Relaxed structures from a DFT study of a vacancy of Mo in free-standing monolayer MoSSe (Janus 2H)

They can include metastable forms and reference structures, such as a clean host or a free molecule. Learned potentials proposed many of the starting structures, and made any amorphous part.

A slab (Mo35S36Se36, charge +1, net moment 3 μB), relaxed in HSE06:
107
Lattice="19.289 0 0 -9.6445 16.7047 0 0 0 19" pbc="T T F"
Se 3.226 1.862 7.927
Se 6.437 1.865 7.891
Se 9.653 1.865 7.882
Se 12.879 1.86 7.904
Se -1.596 4.621 7.899
Se 1.611 4.632 7.889
Se 4.834 4.641 7.891
Se 8.047 4.646 7.884
Se 11.259 4.641 7.888
Se 14.474 4.619 7.9
Se -3.219 7.414 7.875
Se 0 7.418 7.868
Se 3.22 7.419 7.87
Se 6.442 7.427 7.882
Se 9.649 7.43 7.888
Se 12.854 7.421 7.884
Se -4.833 10.21 7.875
Se -1.614 10.204 7.86
Se 1.604 10.202 7.861
Se 4.824 10.202 7.876
Se 8.05 10.224 7.905
Se 11.237 10.225 7.9
Se -6.44 13.012 7.9
Se -3.22 12.996 7.868
Se -0.007 12.993 7.861
Se 3.202 12.985 7.873
Se 6.411 12.985 7.902
Se -4.828 15.784 7.89
Se -1.609 15.784 7.871
Se 1.603 15.781 7.876
Se 4.806 15.764 7.902
Se 0.02 1.799 7.983
Se 16.115 1.822 7.972
Se 9.636 13.045 7.973
Se -8.077 15.823 7.986
Se 8.008 15.76 8.01
Mo -1.608 8.353 9.549
Mo 1.607 8.352 9.549
Mo -3.215 11.135 9.549
Mo -0.006 11.133 9.542
Mo -1.608 13.921 9.549
Mo 3.259 0.016 9.618
Mo 6.444 0.003 9.568
Mo 9.642 0.001 9.559
Mo -1.563 2.82 9.647
Mo 1.643 2.814 9.617
Mo 4.839 2.794 9.588
Mo 8.048 2.79 9.569
Mo 11.258 2.785 9.574
Mo 14.479 2.78 9.606
Mo 0.005 5.578 9.568
Mo 3.225 5.579 9.567
Mo 6.44 5.575 9.569
Mo 9.652 5.572 9.57
Mo 12.865 5.567 9.573
Mo 16.072 5.568 9.572
Mo 4.822 8.349 9.559
Mo -4.823 8.352 9.558
Mo 8.041 8.357 9.574
Mo 11.254 8.357 9.573
Mo 3.204 11.127 9.553
Mo 6.417 11.121 9.579
Mo 9.647 11.149 9.606
Mo 12.858 11.135 9.573
Mo -7.983 13.94 9.648
Mo -4.811 13.919 9.569
Mo 1.594 13.915 9.553
Mo 4.789 13.901 9.578
Mo 3.195 16.701 9.579
Mo 7.954 13.886 9.656
Mo 6.359 16.65 9.655
S 16.09 1.84 11.14
S 0.012 1.866 11.062
S 3.242 1.872 11.129
S 6.454 1.857 11.091
S 9.649 1.855 11.083
S 12.85 1.855 11.103
S 8.046 4.645 11.086
S 11.255 4.643 11.088
S -1.601 4.693 11.109
S 1.62 4.684 11.104
S 4.835 4.66 11.091
S 14.468 4.65 11.102
S -3.213 7.435 11.074
S 0.001 7.441 11.072
S 3.213 7.435 11.076
S 6.431 7.428 11.083
S 9.649 7.425 11.088
S 12.865 7.427 11.084
S -4.812 10.205 11.075
S -1.607 10.208 11.063
S 1.595 10.204 11.065
S 4.8 10.192 11.081
S 8.031 10.2 11.103
S 11.261 10.204 11.102
S 6.35 12.939 11.126
S -6.38 12.971 11.11
S -3.199 12.985 11.072
S -0.01 12.984 11.065
S 3.176 12.97 11.08
S 9.639 13.014 11.14
S 4.737 15.735 11.126
S 7.947 15.724 11.103
S -8.021 15.781 11.065
S -4.778 15.765 11.104
S -1.599 15.77 11.076
S 1.583 15.765 11.081

A slab (Mo35S36Se36, charge +1, net moment 1 μB), relaxed in HSE06:
107
Lattice="19.289 0 0 -9.6445 16.7047 0 0 0 19" pbc="T T F"
Se 0.001 12.993 7.647
Se 6.376 1.874 7.691
Se 9.645 1.87 7.653
Se 12.914 1.874 7.693
Se 4.786 4.632 7.714
Se 8.025 4.643 7.663
Se 11.264 4.643 7.664
Se 14.503 4.631 7.716
Se -3.201 7.406 7.7
Se 0 7.388 7.741
Se 3.201 7.407 7.699
Se 6.428 7.42 7.673
Se 9.644 7.426 7.668
Se 12.861 7.419 7.673
Se -4.82 10.197 7.667
Se -1.604 10.194 7.668
Se 1.604 10.195 7.668
Se 4.82 10.197 7.668
Se 8.052 10.221 7.694
Se 11.236 10.221 7.693
Se -6.416 12.98 7.694
Se -3.214 12.994 7.658
Se 3.215 12.994 7.66
Se 6.417 12.98 7.698
Se -4.856 15.79 7.706
Se -1.618 15.791 7.651
Se 1.619 15.791 7.652
Se 4.86 15.79 7.71
Se 3.062 1.862 7.841
Se 16.227 1.859 7.848
Se -1.553 4.591 7.816
Se 1.552 4.592 7.814
Se 9.644 13.048 7.804
Se -8.024 15.734 7.787
Se 8.034 15.735 7.795
Mo 9.644 0.008 9.33
Mo 8.032 2.787 9.344
Mo 11.257 2.787 9.345
Mo 9.645 5.565 9.344
Mo -3.207 11.136 9.345
Mo 0 11.144 9.342
Mo 3.207 11.136 9.346
Mo -1.601 13.927 9.331
Mo 1.601 13.927 9.332
Mo 6.433 0.002 9.358
Mo 12.856 0.002 9.359
Mo 4.798 2.798 9.416
Mo 14.491 2.799 9.42
Mo -3.218 5.59 9.426
Mo 3.218 5.59 9.424
Mo 6.427 5.568 9.363
Mo 12.862 5.569 9.364
Mo 8.037 8.349 9.358
Mo 11.252 8.349 9.358
Mo -4.822 8.351 9.359
Mo -1.611 8.367 9.384
Mo 1.61 8.367 9.384
Mo 4.822 8.351 9.359
Mo -6.416 11.113 9.367
Mo 6.416 11.113 9.368
Mo 9.645 11.134 9.407
Mo -4.799 13.906 9.369
Mo 4.799 13.905 9.372
Mo 0 5.587 9.496
Mo -7.929 13.884 9.474
Mo 7.93 13.885 9.476
Mo -6.394 16.687 9.476
Mo 6.393 16.686 9.485
Se -0.007 0.929 9.576
Mo -1.573 2.919 9.643
Mo 1.573 2.919 9.64
S 6.447 1.86 10.88
S 9.644 1.858 10.852
S 12.841 1.86 10.882
S 8.045 4.637 10.864
S 11.243 4.637 10.865
S 4.85 4.66 10.915
S 14.439 4.661 10.917
S 6.434 7.424 10.874
S 9.644 7.412 10.868
S 12.855 7.425 10.875
S -3.233 7.47 10.905
S 0 7.498 10.935
S 3.233 7.468 10.904
S -4.803 10.199 10.873
S -1.604 10.236 10.874
S 1.603 10.235 10.875
S 4.802 10.198 10.874
S 8.027 10.187 10.894
S 11.263 10.188 10.893
S -6.332 12.92 10.923
S 6.333 12.919 10.925
S -3.178 12.986 10.865
S 0 13.004 10.851
S 3.178 12.985 10.867
S 9.645 12.998 10.942
S -4.753 15.746 10.913
S 4.749 15.745 10.917
S -1.591 15.78 10.854
S 1.59 15.779 10.855
S 3.256 1.845 11.005
S 16.032 1.846 11.011
S -7.92 15.652 10.966
S 7.912 15.651 10.976
S -1.67 4.782 11.065
S 1.669 4.781 11.063
S 0.002 2.18 11.353

A slab (Mo35S36Se36, charge +1, net moment 1 μB), relaxed in HSE06:
107
Lattice="19.289 0 0 -9.6445 16.7047 0 0 0 19" pbc="T T F"
Se 9.655 1.866 7.848
Se 8.046 4.645 7.85
Se -3.221 7.416 7.837
Se 0 7.423 7.828
Se 3.223 7.423 7.833
Se 6.443 7.428 7.848
Se -4.832 10.207 7.837
Se -1.611 10.206 7.821
Se 1.61 10.207 7.823
Se 4.83 10.208 7.844
Se -3.216 12.993 7.829
Se 0 12.995 7.823
Se 3.215 12.993 7.844
Se -1.604 15.785 7.833
Se 1.611 15.784 7.844
Se 0.004 1.834 7.942
Se 3.208 1.852 7.884
Se 6.432 1.864 7.852
Se 12.884 1.861 7.879
Se -1.604 4.624 7.866
Se 1.609 4.646 7.85
Se 4.831 4.638 7.852
Se 11.258 4.64 7.857
Se 14.472 4.616 7.871
Se 9.647 7.43 7.857
Se 12.852 7.42 7.851
Se 8.054 10.228 7.879
Se 11.234 10.225 7.872
Se -6.442 13.003 7.867
Se 6.431 13.001 7.897
Se -8.055 15.792 7.944
Se -4.816 15.775 7.851
Se 4.83 15.773 7.896
Se 16.118 1.815 7.968
Se 9.631 13.051 7.968
Se 8.052 15.785 7.988
Mo 6.443 0.003 9.529
Mo 9.643 0.002 9.525
Mo 4.826 2.786 9.546
Mo 8.043 2.788 9.533
Mo 11.256 2.786 9.544
Mo -3.22 5.576 9.539
Mo 0.002 5.587 9.53
Mo 3.225 5.578 9.528
Mo 6.436 5.571 9.533
Mo 9.649 5.571 9.538
Mo 12.863 5.568 9.542
Mo 4.823 8.35 9.524
Mo -4.822 8.352 9.523
Mo -1.608 8.356 9.51
Mo 1.608 8.354 9.51
Mo 8.041 8.355 9.544
Mo 11.254 8.356 9.542
Mo -6.425 11.128 9.539
Mo -3.212 11.134 9.51
Mo -0.003 11.135 9.504
Mo 3.206 11.129 9.519
Mo -4.805 13.913 9.531
Mo -1.605 13.92 9.51
Mo 1.597 13.917 9.519
Mo -1.571 2.839 9.636
Mo 1.613 2.821 9.572
Mo 14.478 2.784 9.586
Mo 6.419 11.122 9.552
Mo 9.65 11.146 9.586
Mo -7.972 13.924 9.637
Mo 4.792 13.903 9.562
Mo -6.395 16.691 9.573
Mo 3.197 16.703 9.552
Mo 7.967 13.908 9.663
Mo 6.384 16.65 9.663
S -0.003 1.885 11.031
S 9.643 1.854 11.049
S -3.212 7.442 11.04
S 0.002 7.448 11.034
S 3.213 7.434 11.037
S 6.428 7.424 11.049
S -4.805 10.202 11.04
S -1.604 10.21 11.025
S 1.596 10.205 11.028
S 4.8 10.192 11.048
S -3.193 12.982 11.035
S -0.008 12.984 11.028
S -8.013 15.759 11.032
S -1.6 15.77 11.037
S 1.582 15.766 11.048
S 16.084 1.847 11.133
S 3.218 1.858 11.077
S 6.443 1.858 11.053
S 12.847 1.857 11.076
S 8.041 4.642 11.051
S 11.252 4.644 11.057
S -1.606 4.719 11.081
S 1.616 4.686 11.06
S 4.83 4.651 11.053
S 14.467 4.659 11.074
S 9.648 7.422 11.057
S 12.866 7.428 11.051
S 8.031 10.197 11.076
S 11.268 10.199 11.074
S 6.352 12.934 11.104
S -6.361 12.954 11.082
S 3.174 12.969 11.052
S 9.641 13.005 11.133
S 4.732 15.739 11.104
S -4.778 15.761 11.06
S 7.88 15.686 11.179

A slab (Mo35S36Se36), relaxed in HSE06:
107
Lattice="19.289 0 0 -9.6445 16.7047 0 0 0 19" pbc="T T F"
Se 6.382 1.867 7.701
Se 9.644 1.867 7.67
Se 12.907 1.867 7.701
Se 4.789 4.628 7.714
Se 8.026 4.646 7.672
Se 11.262 4.646 7.672
Se 14.499 4.628 7.714
Se -3.197 7.4 7.708
Se 3.196 7.399 7.708
Se 6.427 7.427 7.681
Se 9.644 7.438 7.674
Se 12.861 7.428 7.681
Se -4.813 10.196 7.682
Se -1.601 10.185 7.688
Se 1.6 10.185 7.688
Se 4.812 10.196 7.682
Se 8.05 10.242 7.699
Se 11.239 10.242 7.699
Se -6.396 12.98 7.71
Se -3.202 12.986 7.677
Se 0 12.983 7.671
Se 3.202 12.986 7.677
Se 6.396 12.98 7.71
Se -4.832 15.79 7.729
Se -1.611 15.782 7.671
Se 1.61 15.782 7.671
Se 4.831 15.79 7.728
Se 3.066 1.851 7.838
Se 16.223 1.852 7.837
Se -1.544 4.58 7.798
Se 1.542 4.579 7.798
Se -0.001 7.377 7.752
Se 9.644 13.101 7.796
Se -7.963 15.744 7.782
Se 7.962 15.744 7.78
Mo 9.644 0.004 9.35
Mo 9.644 5.575 9.35
Mo 6.452 0.002 9.377
Mo 12.836 0.001 9.377
Mo 4.799 2.799 9.417
Mo 8.032 2.792 9.355
Mo 11.257 2.792 9.355
Mo 14.49 2.8 9.417
Mo -3.212 5.573 9.421
Mo 3.211 5.572 9.421
Mo 6.426 5.573 9.367
Mo 12.862 5.573 9.367
Mo -4.818 8.346 9.369
Mo 4.817 8.346 9.368
Mo -1.608 8.352 9.397
Mo 1.608 8.351 9.397
Mo 8.038 8.362 9.362
Mo 11.25 8.363 9.362
Mo -6.408 11.115 9.379
Mo -3.201 11.128 9.364
Mo 0 11.13 9.364
Mo 3.2 11.128 9.363
Mo 6.408 11.114 9.378
Mo 9.644 11.166 9.4
Mo -4.779 13.9 9.384
Mo -1.596 13.918 9.355
Mo 1.595 13.918 9.355
Mo 4.778 13.9 9.383
Mo -0.001 5.566 9.495
Mo -7.912 13.924 9.457
Mo 7.911 13.924 9.457
Mo -6.371 16.689 9.487
Mo 6.371 16.689 9.486
Se -0.001 0.843 9.575
Mo -1.527 2.896 9.604
Mo 1.527 2.895 9.604
S 6.444 1.867 10.89
S 9.644 1.863 10.863
S 12.844 1.867 10.89
S 8.044 4.646 10.869
S 11.244 4.646 10.869
S 4.845 4.656 10.915
S 14.443 4.657 10.915
S -3.231 7.447 10.91
S 3.23 7.446 10.91
S 6.437 7.43 10.879
S 9.644 7.426 10.871
S 12.851 7.43 10.879
S 0 7.472 10.946
S -4.802 10.192 10.886
S -1.603 10.219 10.893
S 1.602 10.218 10.892
S 4.801 10.191 10.885
S 8.035 10.208 10.893
S 11.253 10.209 10.893
S -6.334 12.927 10.924
S 6.333 12.927 10.923
S -3.172 12.976 10.888
S 0 12.991 10.874
S 3.172 12.976 10.888
S 9.644 13.051 10.915
S -4.731 15.748 10.924
S 4.731 15.748 10.923
S -1.583 15.774 10.876
S 1.583 15.774 10.876
S 3.235 1.859 10.991
S 16.054 1.859 10.991
S -7.868 15.665 11
S 7.868 15.665 10.998
S -1.666 4.733 11.051
S 1.665 4.733 11.05
S 0 2.14 11.33

A slab (Mo35S36Se36), relaxed in HSE06:
107
Lattice="19.289 0 0 -9.6445 16.7047 0 0 0 19" pbc="T T F"
Se -7.908 15.704 7.722
Se -4.818 10.193 7.843
Se -1.601 10.197 7.846
Se -6.416 12.971 7.838
Se -3.197 12.982 7.824
Se 0.013 12.992 7.846
Se -4.798 15.777 7.839
Se -1.593 15.781 7.843
Se 3.162 1.854 7.901
Se 6.42 1.865 7.863
Se 9.659 1.865 7.875
Se 12.905 1.861 7.931
Se 1.594 4.636 7.923
Se 4.812 4.633 7.883
Se 8.039 4.642 7.871
Se 11.264 4.633 7.889
Se 14.485 4.598 7.931
Se -3.213 7.403 7.876
Se 0 7.41 7.877
Se 3.217 7.417 7.871
Se 6.434 7.422 7.872
Se 9.644 7.422 7.87
Se 12.859 7.407 7.875
Se 1.615 10.203 7.855
Se 4.828 10.209 7.87
Se 8.039 10.222 7.881
Se 11.24 10.213 7.862
Se 3.225 12.998 7.876
Se 6.425 13.007 7.922
Se 9.618 13.042 7.902
Se 1.626 15.785 7.875
Se -1.597 4.586 7.966
Se 4.87 15.794 7.965
Se 0.004 1.728 8.116
Se 16.155 1.809 8.084
Se 8.141 15.84 8.115
Mo 6.449 0 9.529
Mo 8.034 2.784 9.549
Mo -4.82 8.355 9.545
Mo -1.606 8.36 9.548
Mo 1.609 8.358 9.549
Mo 11.251 8.356 9.549
Mo -6.42 11.12 9.53
Mo -3.209 11.135 9.52
Mo 0.001 11.136 9.529
Mo 3.209 11.132 9.548
Mo -7.994 13.946 9.529
Mo -4.797 13.906 9.504
Mo -1.604 13.916 9.52
Mo 1.601 13.915 9.547
Mo -6.428 16.659 9.532
Mo -0.002 16.702 9.545
Mo 1.583 2.81 9.638
Mo 4.811 2.771 9.561
Mo 11.254 2.783 9.578
Mo -3.223 5.586 9.596
Mo 0.003 5.598 9.601
Mo 3.223 5.578 9.573
Mo 6.43 5.564 9.556
Mo 9.645 5.568 9.558
Mo 12.861 5.567 9.578
Mo 4.824 8.351 9.552
Mo 8.041 8.355 9.555
Mo 6.424 11.124 9.571
Mo 9.65 11.154 9.56
Mo 4.795 13.902 9.6
Mo 7.999 13.93 9.64
Mo 3.194 16.702 9.596
Mo 14.475 2.78 9.663
Mo -1.564 2.84 9.785
Mo 6.398 16.638 9.783
S -8.072 15.799 10.925
S -4.812 10.216 11.048
S -1.609 10.222 11.048
S -6.4 12.983 11.025
S -3.206 12.987 11.036
S -0.013 12.986 11.048
S -4.797 15.756 11.026
S -1.608 15.764 11.048
S 3.202 1.818 11.081
S 6.43 1.845 11.063
S 9.63 1.849 11.07
S 12.828 1.85 11.127
S 4.831 4.631 11.078
S 8.037 4.637 11.07
S 11.242 4.646 11.086
S 1.627 4.693 11.117
S 14.456 4.67 11.127
S 3.219 7.441 11.073
S 6.433 7.423 11.068
S 9.647 7.427 11.069
S 12.858 7.441 11.07
S -3.219 7.463 11.079
S 0.003 7.469 11.084
S 1.598 10.213 11.058
S 4.81 10.197 11.072
S 8.049 10.208 11.076
S 11.261 10.215 11.063
S 6.39 12.947 11.116
S 3.176 12.966 11.084
S 9.671 13.026 11.079
S 1.571 15.761 11.079
S 16.066 1.859 11.243
S -1.616 4.768 11.159
S 4.705 15.719 11.159
S -0.017 2.052 11.275
S 7.851 15.686 11.278

A slab (Mo35S36Se36, net moment 2 μB), relaxed in HSE06:
107
Lattice="19.289 0 0 -9.6445 16.7047 0 0 0 19" pbc="T T F"
Se 3.247 1.875 7.844
Se 6.45 1.87 7.832
Se 9.665 1.865 7.832
Se -1.584 4.593 7.846
Se 1.622 4.638 7.825
Se 11.268 4.64 7.836
Se 14.485 4.606 7.846
Se 4.844 4.651 7.832
Se 8.056 4.651 7.831
Se -3.216 7.408 7.814
Se 0.001 7.414 7.808
Se 3.223 7.423 7.815
Se 6.448 7.437 7.832
Se 9.653 7.438 7.835
Se 12.857 7.423 7.827
Se -4.837 10.215 7.813
Se -1.616 10.204 7.802
Se 1.602 10.202 7.809
Se 4.82 10.204 7.83
Se 11.232 10.24 7.844
Se -6.459 13.036 7.844
Se -3.224 12.999 7.808
Se -0.009 12.991 7.809
Se 3.199 12.984 7.831
Se -4.817 15.791 7.824
Se -1.605 15.785 7.815
Se 1.603 15.777 7.83
Se 0.063 1.781 7.895
Se 16.136 1.79 7.941
Se 12.892 1.852 7.86
Se 8.049 10.238 7.859
Se 6.405 12.985 7.883
Se 9.618 13.077 7.936
Se 4.807 15.759 7.885
Se -8.067 15.869 7.896
Se 8.003 15.755 7.985
Mo 3.261 0.032 9.536
Mo 6.447 0.006 9.507
Mo 9.641 0 9.508
Mo 1.658 2.808 9.535
Mo 4.85 2.8 9.522
Mo 8.057 2.794 9.513
Mo 11.268 2.786 9.523
Mo -3.207 5.562 9.51
Mo 0.011 5.573 9.505
Mo 3.23 5.58 9.508
Mo 6.448 5.58 9.513
Mo 9.661 5.577 9.516
Mo 12.875 5.567 9.516
Mo -1.608 8.349 9.488
Mo 1.604 8.348 9.492
Mo 4.82 8.349 9.508
Mo -4.819 8.355 9.496
Mo 8.048 8.365 9.523
Mo 11.259 8.366 9.515
Mo -6.432 11.147 9.509
Mo -3.218 11.138 9.487
Mo -0.012 11.13 9.487
Mo 3.194 11.122 9.506
Mo 6.407 11.113 9.538
Mo -4.813 13.929 9.504
Mo -1.613 13.92 9.492
Mo 1.585 13.91 9.506
Mo 3.183 16.696 9.538
Mo -1.533 2.789 9.599
Mo 14.493 2.773 9.559
Mo 9.648 11.165 9.556
Mo 4.768 13.889 9.55
Mo 7.941 13.908 9.636
Mo -7.997 13.981 9.596
Mo 6.371 16.626 9.643
S 0.031 1.838 10.997
S 6.457 1.861 11.03
S 9.654 1.857 11.029
S 8.054 4.65 11.03
S 11.265 4.648 11.033
S 14.482 4.649 11.045
S -1.589 4.679 11.041
S 1.624 4.671 11.035
S 4.841 4.662 11.03
S -3.21 7.43 11.011
S -0.001 7.433 11.011
S 3.21 7.43 11.02
S 6.435 7.432 11.029
S 9.658 7.432 11.033
S 12.872 7.432 11.023
S -4.815 10.211 11.011
S -1.615 10.205 11.003
S 1.584 10.196 11.012
S 4.79 10.185 11.035
S 11.267 10.218 11.043
S -6.388 12.99 11.04
S -3.208 12.987 11.011
S -0.022 12.979 11.012
S 3.156 12.958 11.042
S -8.04 15.814 10.995
S -4.786 15.776 11.034
S -1.604 15.77 11.019
S 1.571 15.76 11.035
S 16.106 1.833 11.097
S 3.249 1.877 11.053
S 12.859 1.856 11.054
S 8.038 10.209 11.053
S 6.335 12.922 11.088
S 9.64 13.032 11.093
S 4.712 15.728 11.089
S 7.827 15.656 11.198

A slab (Mo35S36Se36, net moment 4 μB), relaxed in HSE06:
107
Lattice="19.289 0 0 -9.6445 16.7047 0 0 0 19" pbc="T T F"
Se 3.207 1.853 7.935
Se 6.428 1.861 7.895
Se 9.655 1.86 7.888
Se 12.891 1.855 7.909
Se -1.594 4.644 7.903
Se 4.827 4.637 7.895
Se 8.045 4.638 7.889
Se 11.265 4.633 7.894
Se 14.483 4.613 7.909
Se 1.61 4.655 7.889
Se -3.218 7.421 7.882
Se 0 7.433 7.875
Se 3.22 7.427 7.874
Se 6.438 7.42 7.883
Se 9.651 7.419 7.889
Se 12.861 7.413 7.888
Se -4.832 10.21 7.878
Se -1.615 10.212 7.867
Se 1.604 10.211 7.865
Se 4.822 10.203 7.874
Se 8.043 10.206 7.896
Se 11.246 10.208 7.897
Se -6.446 13.01 7.895
Se -3.226 12.998 7.875
Se -0.007 12.997 7.866
Se 3.208 12.988 7.875
Se 6.419 12.982 7.89
Se 9.643 13 7.936
Se -4.846 15.781 7.894
Se -1.614 15.783 7.877
Se 1.609 15.781 7.882
Se 4.826 15.763 7.903
Se 0.019 1.846 7.997
Se 16.138 1.819 7.981
Se -8.115 15.82 7.983
Se 8.054 15.763 7.994
Mo -0.005 11.14 9.547
Mo 3.238 0 9.619
Mo 6.433 -0.001 9.569
Mo 9.642 -0.001 9.563
Mo 4.831 2.789 9.589
Mo 8.046 2.782 9.572
Mo 11.264 2.778 9.578
Mo 14.489 2.771 9.61
Mo 1.639 2.853 9.621
Mo -3.213 5.578 9.581
Mo 0.006 5.599 9.575
Mo 3.224 5.59 9.571
Mo 6.437 5.568 9.57
Mo 9.652 5.563 9.572
Mo 12.871 5.561 9.578
Mo 8.041 8.346 9.571
Mo 11.258 8.345 9.573
Mo -4.822 8.354 9.564
Mo -1.608 8.363 9.556
Mo 1.609 8.363 9.554
Mo 4.822 8.352 9.559
Mo -6.427 11.135 9.571
Mo -3.217 11.138 9.554
Mo 3.206 11.13 9.554
Mo 6.415 11.117 9.572
Mo 9.644 11.127 9.591
Mo -8.026 13.9 9.619
Mo -4.823 13.921 9.57
Mo -1.61 13.921 9.554
Mo 1.598 13.915 9.556
Mo 4.799 13.9 9.575
Mo 7.994 13.859 9.623
Mo 3.207 16.698 9.58
Mo -1.559 2.852 9.65
Mo 6.395 16.627 9.651
S 9.65 1.85 11.086
S 12.861 1.847 11.106
S 16.116 1.832 11.135
S 0.021 1.905 11.064
S 3.228 1.861 11.123
S 6.445 1.853 11.092
S 8.044 4.639 11.086
S 11.258 4.636 11.091
S 14.476 4.643 11.106
S -1.597 4.716 11.12
S 1.622 4.711 11.115
S 4.83 4.656 11.092
S -3.213 7.444 11.082
S 3.216 7.445 11.079
S 6.429 7.424 11.081
S 9.649 7.418 11.087
S 12.867 7.422 11.087
S 0.003 7.458 11.08
S -4.815 10.209 11.079
S -1.608 10.217 11.069
S 1.598 10.214 11.069
S 4.804 10.197 11.08
S 8.027 10.192 11.093
S 11.262 10.197 11.094
S 6.376 12.944 11.116
S -6.404 12.979 11.104
S -3.208 12.989 11.074
S -0.008 12.989 11.069
S 3.187 12.973 11.08
S 9.646 12.979 11.125
S 4.761 15.73 11.12
S 8.005 15.736 11.065
S -8.055 15.788 11.057
S -4.797 15.762 11.103
S -1.605 15.77 11.078
S 1.591 15.765 11.081

A slab (Mo35S36Se36), relaxed in HSE06:
107
Lattice="19.289 0 0 -9.6445 16.7047 0 0 0 19" pbc="T T F"
Se 3.173 1.833 7.822
Se -0.019 1.899 7.833
Se 6.42 1.856 7.798
Se 9.652 1.862 7.802
Se 12.888 1.857 7.835
Se -1.615 4.633 7.831
Se 4.818 4.63 7.797
Se 8.039 4.641 7.799
Se 11.256 4.637 7.81
Se 14.473 4.614 7.828
Se 1.606 4.658 7.804
Se -3.22 7.421 7.789
Se -0.001 7.431 7.779
Se 3.223 7.431 7.784
Se 6.439 7.427 7.802
Se 9.644 7.428 7.81
Se 12.851 7.418 7.806
Se -4.828 10.205 7.789
Se -1.606 10.209 7.775
Se 1.616 10.214 7.779
Se 4.836 10.217 7.802
Se 8.052 10.231 7.837
Se 11.232 10.225 7.827
Se -6.443 12.993 7.831
Se -3.21 12.989 7.779
Se 0.009 12.997 7.779
Se 3.23 13.001 7.805
Se -8.014 15.751 7.841
Se -4.807 15.767 7.804
Se -1.599 15.78 7.784
Se 1.622 15.784 7.801
Se 16.128 1.81 7.926
Se 6.452 13.016 7.877
Se 9.633 13.058 7.923
Se 4.86 15.784 7.878
Se 8.146 15.831 8.028
Mo 6.447 -0.001 9.477
Mo 9.645 -0.002 9.477
Mo 12.843 0 9.512
Mo 1.568 2.813 9.503
Mo 4.805 2.773 9.483
Mo 8.032 2.784 9.48
Mo 11.254 2.784 9.496
Mo 14.479 2.78 9.543
Mo -3.226 5.59 9.494
Mo 0 5.602 9.48
Mo 3.223 5.585 9.475
Mo 6.428 5.563 9.479
Mo 9.644 5.567 9.488
Mo 12.86 5.566 9.495
Mo -4.82 8.354 9.476
Mo -1.606 8.361 9.464
Mo 1.608 8.36 9.462
Mo 4.822 8.353 9.477
Mo 8.039 8.352 9.497
Mo 11.251 8.353 9.495
Mo -6.418 11.116 9.493
Mo -3.207 11.134 9.463
Mo 0.002 11.138 9.458
Mo 3.211 11.135 9.477
Mo 6.422 11.121 9.515
Mo 9.648 11.146 9.543
Mo -4.794 13.904 9.48
Mo -1.601 13.917 9.462
Mo 1.604 13.917 9.476
Mo 4.798 13.905 9.53
Mo -6.427 16.655 9.499
Mo -1.569 2.834 9.588
Mo -7.979 13.928 9.594
Mo 7.992 13.934 9.639
Mo 6.423 16.655 9.648
S 3.182 1.836 10.995
S 6.424 1.855 10.995
S 9.636 1.853 10.997
S 12.845 1.858 11.032
S -0.01 1.952 11.036
S 4.818 4.635 10.994
S 8.032 4.637 10.998
S 11.247 4.642 11.008
S -1.611 4.728 11.025
S 1.615 4.685 10.994
S 14.465 4.658 11.027
S -3.211 7.45 10.995
S 3.211 7.436 10.988
S 6.423 7.416 10.998
S 9.645 7.417 11.008
S 12.865 7.427 11.002
S 0.003 7.455 10.988
S -4.799 10.2 10.994
S -1.601 10.213 10.978
S 1.599 10.208 10.982
S 4.801 10.192 11.006
S 8.033 10.193 11.033
S 11.268 10.196 11.026
S -6.356 12.943 11.024
S -3.188 12.98 10.988
S -0.004 12.985 10.982
S 3.178 12.971 11.013
S -7.968 15.713 11.037
S -4.783 15.761 10.995
S -1.599 15.767 10.988
S 1.583 15.766 11.004
S 16.088 1.864 11.095
S 6.362 12.936 11.065
S 9.655 12.998 11.095
S 4.736 15.745 11.065
S 7.842 15.669 11.225
